Relaxed crystal structures

La3MoO7 (Pmn21), relaxed in r2SCAN+U:
{"group": "Pmn2_1", "cell": {"a": 11.149, "b": 7.716, "c": 7.625}, "sites": [["La", "2a", 0, 0.2414, 0], ["La", "2a", 0, 0.7419, 0.0624], ["La", "4b", 0.2216, 0.499, 0.73], ["La", "4b", 0.2244, 0.9982, 0.3407], ["Mo", "2a", 0, 0.2534, 0.5319], ["Mo", "2a", 0, 0.7527, 0.5366], ["O", "2a", 0, 0.0043, 0.4631], ["O", "2a", 0, 0.5037, 0.6081], ["O", "4b", 0.12, 0.7139, 0.344], ["O", "4b", 0.1214, 0.2148, 0.7324], ["O", "4b", 0.1259, 0.7906, 0.7065], ["O", "4b", 0.1311, 0.4956, 0.0109], ["O", "4b", 0.1316, 0.9974, 0.0641], ["O", "4b", 0.1336, 0.2922, 0.3842]]}

MnMoO4 (C2/m), relaxed in r2SCAN:
{"group": "C2/m", "cell": {"a": 10.476, "b": 9.475, "c": 7.14, "beta": 106.68}, "sites": [["Mn", "4g", 0, 0.6839, 0], ["Mn", "4i", 0.2942, 0, 0.6375], ["Mo", "4h", 0, 0.7497, 0.5], ["Mo", "4i", 0.2308, 0, 0.0949], ["O", "8j", 0.542, 0.1528, 0.3075], ["O", "4i", 0.358, 0, 0.9626], ["O", "8j", 0.6359, 0.3469, 0.0301], ["O", "4i", 0.3015, 0, 0.3507], ["O", "8j", 0.6391, 0.3542, 0.6077]]}
